Relaxed structures from a DFT study of Cl on O's site in amorphous In-Ga-Zn oxide (In:Ga:Zn = 3:2:1)

They can include metastable forms and reference structures, such as a clean host or a free molecule. Learned potentials proposed many of the starting structures, and made any amorphous part.

A periodic cell (ClGa24In36O101Zn12, charge -1), relaxed in r2SCAN:
174
Lattice="13.0773 0 0 0 13.0773 0 0 0 13.0773" pbc="T T T"
O 7.33 1.124 0.038
O 5.134 11.614 0.043
In 3.172 10.885 0.111
O 10.522 0.09 0.158
In 0.94 3.845 0.176
O 2.769 5.156 0.448
O 5.404 6.772 0.471
In 10.454 9.251 0.601
O 0.898 10.412 0.575
Ga 11.761 1.206 0.776
O 12.5 8.197 0.921
In 8.639 12.722 0.92
In 8.891 5.114 0.976
O 2.159 2.327 1.051
O 3.201 8.973 1.077
O 2.703 12.49 1.316
O 4.971 1.404 1.45
O 7.635 11.005 1.417
Zn 7.589 8.302 1.534
Ga 1.23 8.75 1.536
O 0.019 0.098 1.564
In 6.778 2.524 1.597
O 5.238 4.049 1.851
O 0.136 4.565 1.957
Ga 2.696 5.843 2.138
O 10.425 5.825 2.146
O 10.908 10.751 2.094
O 11.307 2.293 2.209
In 12.368 6.437 2.181
Zn 4.396 12.78 2.248
O 8.501 3.527 2.314
O 7.76 6.467 2.278
O 1.346 7.06 2.313
In 12.873 11.266 2.335
In 3.601 2.747 2.444
O 9.474 8.55 2.476
O 6.079 9.162 2.456
Ga 4.309 8.67 2.606
O 8.986 0.588 2.691
In 5.851 5.844 2.742
Zn 1.45 0.568 2.89
O 4.077 6.876 2.928
Ga 9.648 2.267 2.966
Ga 12.641 3.277 3.08
O 0.822 9.621 3.15
Ga 6.842 10.775 3.202
O 5.936 12.411 3.288
O 2.844 4.468 3.376
O 3.299 0.862 3.544
Ga 10.002 9.978 3.545
O 0.949 2.263 3.703
O 6.623 2.212 3.803
In 9.47 6.761 3.785
O 3.701 9.557 4.092
O 8.588 11.013 4.057
O 0.665 12.174 4.128
O 11.944 6.953 4.227
Zn 9.29 12.887 4.428
Ga 6.333 0.593 4.59
O 11.77 3.809 4.555
O 6.178 5.051 4.633
Zn 12.878 8.64 4.592
Zn 2.03 10.489 4.636
O 9.368 2.229 4.771
O 11.272 9.759 4.849
In 7.749 3.696 4.899
Zn 2.502 5.185 5.058
O 6.262 10.447 5.085
O 9.184 5.259 5.19
Ga 3.411 0.386 5.299
O 8.879 8.247 5.322
Ga 1.092 2.507 5.531
Ga 4.874 9.352 5.532
Ga 12.685 12.698 5.523
O 10.843 12.885 5.526
O 5.899 7.774 5.551
O 7.734 13.045 5.703
In 12.116 5.463 5.787
O 5.068 0.804 5.905
O 1.086 9.314 5.933
O 2.957 11.799 5.865
In 10.981 2.358 6.032
O 1.114 4.26 5.993
O 12.838 1.396 6.081
O 3.282 6.49 6.088
Zn 7.789 10.995 6.056
O 2.619 1.794 6.209
In 5.267 5.937 6.281
Ga 7.476 7.998 6.464
In 10.408 8.971 6.596
O 8.023 3.256 7.005
O 0.405 6.513 6.984
Zn 2.276 7.844 6.951
O 3.899 9.39 7.122
O 12.73 11.718 7.091
O 11.206 4.06 7.201
O 10.869 6.952 7.188
O 9.38 10.782 7.192
In 7.974 1.113 7.423
O 5.03 4.174 7.365
In 9.475 5.233 7.363
O 7.732 6.413 7.481
Ga 0.553 10.123 7.548
In 4.165 2.093 7.572
Ga 3.533 11.333 7.573
In 10.792 12.312 7.714
O 10.099 1.276 7.774
O 7.22 9.272 7.76
Zn 1.174 4.914 7.909
O 11.936 9.289 8.04
O 6.062 1.519 8.296
Ga 12.509 7.447 8.25
O 5.222 11.219 8.365
Zn 6.73 3.413 8.467
O 5.346 7.045 8.522
O 1.21 8.477 8.471
O 3.667 0.108 8.595
O 1.96 10.978 8.589
O 7.7 12.62 8.882
Cl 0.453 1.059 8.968
O 2.392 5.961 9.032
In 5.414 9.198 8.974
Ga 5.623 12.883 9.049
In 4.301 5.165 9.174
Ga 6.992 6.517 9.179
In 8.359 10.6 9.176
O 3.581 3.107 9.287
In 10.203 2.556 9.501
Ga 0.494 3.323 9.539
O 9.608 4.741 9.463
O 6.41 4.816 9.733
O 10.584 11.577 9.669
O 9.558 9.005 9.844
Zn 11.32 9.772 9.946
O 8.062 2.6 9.97
O 12.292 6.804 9.952
In 2.121 12.594 10.046
In 2.118 9.179 10.171
O 11.911 3.349 10.315
O 6.851 9.869 10.494
O 4.137 8.771 10.594
O 5.925 0.07 10.829
O 9.999 0.914 10.761
O 7.861 6.737 10.759
O 13.074 9.506 10.835
In 7.907 0.743 10.947
In 11.234 5.234 10.871
Ga 3.304 2.597 10.991
In 1.868 5.706 11.03
In 8.054 4.457 11.074
O 1.686 3.527 11.193
O 4.035 5.693 11.231
Ga 8.946 8.095 11.298
O 2.484 10.914 11.283
O 3.012 0.816 11.527
Ga 10.419 12.324 11.472
O 0.431 12.584 11.567
O 1.867 7.703 11.813
In 12.708 7.669 11.914
O 8.542 11.924 11.872
O 4.769 2.832 12.029
Ga 0.027 10.897 12.074
O 13.07 5.535 12.157
O 10.567 7.683 12.179
O 11.225 10.732 12.239
O 9.798 4.691 12.251
In 4.022 7.594 12.296
In 6.919 10.633 12.438
In 5.091 0.721 12.569
O 12.891 2.123 12.801
In 5.021 4.739 12.877
O 8.315 8.934 12.873
In 1.442 0.69 13.027
O 7.158 4.3 12.989

A periodic cell (ClGa24In36O101Zn12, charge -1), relaxed in HSE06:
174
Lattice="13.0773 0 0 0 13.0773 0 0 0 13.0773" pbc="T T T"
O 7.322 1.138 0.046
O 5.138 11.615 0.006
In 3.181 10.887 0.102
O 10.512 0.11 0.153
In 0.943 3.836 0.181
O 5.381 6.792 0.411
O 2.768 5.116 0.46
In 10.458 9.252 0.609
O 0.889 10.408 0.58
Ga 11.767 1.199 0.785
O 12.52 8.17 0.917
In 8.632 12.749 0.915
In 8.902 5.115 0.97
O 2.127 2.306 1.089
O 3.194 8.991 1.075
O 2.716 12.483 1.295
O 7.629 11.045 1.41
O 4.976 1.415 1.456
Zn 7.576 8.285 1.529
Ga 1.237 8.748 1.54
O 0.022 0.085 1.562
In 6.779 2.536 1.588
O 5.254 4.055 1.848
O 0.101 4.561 1.936
Ga 2.716 5.848 2.126
O 10.414 5.861 2.146
O 10.944 10.709 2.105
O 11.317 2.281 2.222
O 8.526 3.502 2.246
In 12.373 6.437 2.195
O 7.739 6.449 2.283
O 1.361 7.053 2.308
In 12.892 11.264 2.341
Zn 4.38 12.805 2.265
In 3.6 2.76 2.418
O 6.079 9.183 2.431
O 9.459 8.548 2.477
Ga 4.319 8.671 2.581
O 9.015 0.58 2.691
In 5.859 5.806 2.799
Zn 1.425 0.602 2.899
O 4.114 6.873 2.886
Ga 9.649 2.264 2.961
Ga 12.632 3.286 3.086
O 0.834 9.625 3.151
Ga 6.845 10.786 3.189
O 5.92 12.411 3.308
O 2.871 4.475 3.365
O 3.281 0.885 3.544
Ga 10.003 9.966 3.543
O 0.931 2.283 3.731
O 6.675 2.218 3.791
In 9.444 6.758 3.782
O 8.598 11.013 4.045
O 3.717 9.534 4.083
O 0.645 12.188 4.132
O 11.981 6.942 4.23
Zn 9.295 12.887 4.428
Ga 6.337 0.61 4.582
O 11.772 3.83 4.559
Zn 12.884 8.649 4.59
Zn 2.053 10.475 4.646
O 6.166 5.025 4.676
O 9.385 2.25 4.764
In 7.748 3.686 4.94
O 11.26 9.734 4.853
Zn 2.495 5.168 5.054
O 6.283 10.417 5.069
O 9.151 5.267 5.189
Ga 3.412 0.404 5.296
O 8.88 8.238 5.333
Ga 4.888 9.338 5.519
Ga 12.671 12.702 5.533
O 10.833 12.866 5.544
Ga 1.081 2.502 5.556
O 5.903 7.755 5.564
O 7.729 13.053 5.697
In 12.136 5.471 5.786
O 5.064 0.857 5.875
O 1.087 9.32 5.942
O 2.985 11.808 5.854
In 10.974 2.382 6.038
O 1.116 4.255 6.002
Zn 7.802 11 6.03
O 12.812 1.403 6.088
O 3.277 6.493 6.065
O 2.608 1.785 6.231
In 5.245 5.939 6.302
Ga 7.477 7.989 6.47
In 10.406 8.975 6.598
O 8.018 3.227 7.013
O 0.396 6.504 7.007
Zn 2.268 7.837 6.955
O 3.914 9.395 7.106
O 12.717 11.718 7.096
O 11.201 4.087 7.178
O 10.87 6.968 7.181
O 9.374 10.774 7.201
In 7.968 1.096 7.423
O 5.021 4.176 7.378
In 9.494 5.261 7.361
O 7.757 6.42 7.493
In 4.16 2.087 7.585
Ga 0.549 10.128 7.552
Ga 3.534 11.328 7.567
In 10.784 12.309 7.718
O 10.089 1.276 7.773
O 7.212 9.254 7.771
Zn 1.166 4.9 7.927
O 11.933 9.29 8.042
O 6.061 1.506 8.28
Ga 12.501 7.453 8.256
O 5.214 11.22 8.369
Zn 6.729 3.401 8.48
O 5.353 7.034 8.512
O 1.202 8.481 8.479
O 3.673 0.104 8.601
O 1.963 10.98 8.581
O 7.692 12.613 8.879
Cl 0.48 1.032 8.982
O 2.407 5.938 9.032
In 5.406 9.2 8.962
Ga 5.62 12.881 9.053
In 4.311 5.154 9.182
Ga 6.997 6.519 9.173
In 8.328 10.594 9.167
O 3.614 3.094 9.308
O 9.617 4.721 9.447
In 10.173 2.541 9.502
Ga 0.488 3.286 9.564
O 6.423 4.825 9.732
O 10.602 11.599 9.671
O 9.541 9.046 9.867
Zn 11.315 9.787 9.949
O 8.053 2.615 9.996
O 12.243 6.816 9.954
In 2.149 12.578 10.06
In 2.098 9.178 10.176
O 11.889 3.311 10.306
O 4.113 8.736 10.536
O 6.825 9.893 10.495
O 7.884 6.752 10.736
O 5.918 0.124 10.822
O 9.966 0.915 10.762
In 11.25 5.201 10.84
O 13.066 9.5 10.864
In 7.89 0.76 10.958
Ga 3.314 2.595 11.007
In 1.87 5.682 11.013
In 8.066 4.484 11.068
O 1.691 3.509 11.205
O 4.022 5.661 11.227
Ga 8.948 8.111 11.307
O 2.538 10.895 11.266
O 3.019 0.816 11.539
Ga 10.393 12.328 11.47
O 0.481 12.557 11.581
O 1.869 7.677 11.787
In 12.704 7.648 11.914
O 8.523 11.946 11.879
O 4.753 2.836 12.073
O 0.001 5.517 12.117
Ga 0.003 10.896 12.094
O 9.8 4.758 12.233
In 4.022 7.583 12.232
O 10.573 7.739 12.19
O 11.212 10.755 12.251
In 6.925 10.641 12.44
In 5.089 0.718 12.579
O 12.902 2.111 12.814
In 5.035 4.755 12.879
O 8.301 8.942 12.878
In 1.448 0.681 13.032
O 7.169 4.333 12.973

A periodic cell (Ga24In36O102Zn12), relaxed in r2SCAN:
174
Lattice="13.0773 0 0 0 13.0773 0 0 0 13.0773" pbc="T T T"
In 3.214 10.789 0.016
O 10.529 0.199 0.073
In 1.603 0.524 0.11
In 1.013 3.845 0.315
O 2.773 5.069 0.521
O 5.286 6.736 0.48
In 10.445 9.259 0.566
O 0.866 10.393 0.589
Ga 11.805 1.204 0.759
In 8.671 12.739 0.828
In 8.837 5.141 0.876
O 12.457 8.16 0.907
O 3.155 8.912 1.044
O 2.012 2.221 1.269
O 7.618 11.057 1.337
O 4.951 1.312 1.437
O 2.734 12.294 1.364
Zn 7.56 8.323 1.474
Ga 1.175 8.74 1.54
O 0.032 0.158 1.605
In 6.817 2.342 1.703
O 5.312 3.979 1.81
O 11.313 2.359 2.111
O 0.149 4.525 2.062
O 10.373 5.837 2.061
O 10.9 10.799 2.076
O 8.43 3.589 2.239
Ga 2.696 5.852 2.169
In 12.324 6.402 2.168
O 7.713 6.504 2.228
O 1.31 7.03 2.295
In 12.868 11.282 2.333
Zn 4.348 12.724 2.293
In 3.687 2.714 2.425
O 9.445 8.594 2.428
O 6.04 9.201 2.379
O 8.758 0.79 2.53
Ga 4.286 8.657 2.573
In 5.835 5.808 2.71
Ga 9.646 2.382 2.879
Zn 1.369 0.642 3.022
O 4.063 6.867 2.973
Ga 6.826 10.797 3.114
Ga 12.618 3.235 3.161
O 0.753 9.594 3.152
O 2.848 4.403 3.338
O 5.909 12.41 3.305
Ga 9.995 10.012 3.504
O 3.246 0.875 3.552
In 9.417 6.783 3.709
O 6.465 2.236 3.845
O 8.583 11.101 3.936
O 0.713 2.14 4.012
O 3.659 9.576 4.044
O 11.825 6.964 4.185
O 0.657 12.153 4.155
Zn 9.237 13.001 4.241
O 11.631 3.815 4.527
Ga 6.286 0.596 4.62
O 6.108 5.072 4.633
Zn 12.795 8.63 4.592
Zn 1.978 10.528 4.587
O 9.248 2.31 4.657
O 11.002 0.27 4.809
In 7.674 3.721 4.906
O 11.21 9.795 4.861
Zn 2.452 5.025 5.002
O 6.296 10.4 5.038
O 9.168 5.28 5.128
Ga 3.355 0.375 5.303
O 8.792 8.243 5.264
O 5.74 7.777 5.547
Ga 4.835 9.416 5.48
Ga 12.537 12.679 5.472
O 7.764 0.009 5.629
Ga 0.961 2.395 5.83
In 11.899 5.466 5.764
O 5.015 0.749 5.923
In 10.895 2.295 5.907
O 1.042 9.353 5.892
Zn 7.854 11.054 5.871
O 2.957 11.773 5.854
O 1.013 4.197 6.033
O 3.068 6.309 6.226
O 2.568 1.727 6.301
In 5.175 5.913 6.313
Ga 7.383 7.932 6.363
O 12.747 1.282 6.521
In 10.315 8.998 6.6
O 0.226 6.607 6.801
Zn 2.326 8.031 6.796
O 8.036 3.184 6.991
O 3.847 9.403 7.083
O 12.637 11.743 7.051
O 11.049 4.003 7.151
O 10.727 6.97 7.233
O 9.133 10.608 7.165
O 4.953 4.102 7.337
In 9.349 5.243 7.302
O 7.479 6.227 7.255
In 8.065 1.017 7.427
Zn 1.501 5.334 7.487
Ga 0.486 10.139 7.505
In 4.183 2.037 7.588
Ga 3.491 11.377 7.592
O 10.208 1.256 7.729
O 11.921 9.261 8.009
O 7.165 8.71 8.056
Ga 12.457 7.434 8.22
O 6.097 1.46 8.254
O 5.253 11.175 8.281
In 11.922 0.115 8.442
Zn 6.714 3.393 8.422
O 1.223 8.423 8.404
O 5.117 6.979 8.503
O 3.643 0.039 8.628
O 1.863 11.007 8.562
O 7.715 12.589 8.882
Ga 6.915 6.702 8.99
In 5.25 9.151 8.996
In 8.15 10.508 9.015
Ga 5.656 12.837 9.031
O 2.283 5.646 9.078
In 4.298 5.071 9.217
In 10.134 2.724 9.299
O 3.607 3.017 9.324
O 9.613 4.833 9.404
O 0.482 1.031 9.491
O 6.426 4.9 9.604
Zn 11.361 9.891 9.849
O 11.347 11.806 9.842
O 8.063 2.649 9.916
O 12.411 6.704 9.917
O 9.566 9.296 9.93
In 1.987 12.654 10.035
O 11.958 3.401 10.068
In 2.007 9.154 10.156
O 7.883 6.852 10.544
O 6.721 9.909 10.45
O 10.127 0.981 10.584
O 4.022 8.784 10.651
O 5.989 0.079 10.79
Ga 0.083 2.278 10.789
In 11.241 5.221 10.842
In 7.989 0.779 10.871
In 8.041 4.6 10.948
O 13.032 9.471 10.852
Ga 3.299 2.524 11.007
In 1.702 5.566 11.001
O 3.898 5.587 11.245
Ga 8.948 8.163 11.22
O 1.63 3.355 11.292
O 2.31 10.921 11.269
Ga 10.529 12.379 11.442
O 3.007 0.752 11.565
O 1.782 7.591 11.753
O 8.626 11.978 11.788
O 0.388 12.649 11.767
In 12.666 7.639 11.907
O 4.721 2.785 12.086
O 10.54 7.664 12.099
Ga 0.013 10.892 12.076
O 9.795 4.656 12.172
O 13.017 5.439 12.219
In 3.889 7.495 12.287
O 11.223 10.754 12.321
In 6.95 10.671 12.356
In 5.162 0.681 12.539
O 12.883 2.136 12.654
O 7.15 4.482 12.823
O 8.298 8.951 12.819
In 5.045 4.705 12.854
O 7.324 1.137 13.048
O 5.131 11.579 13.017
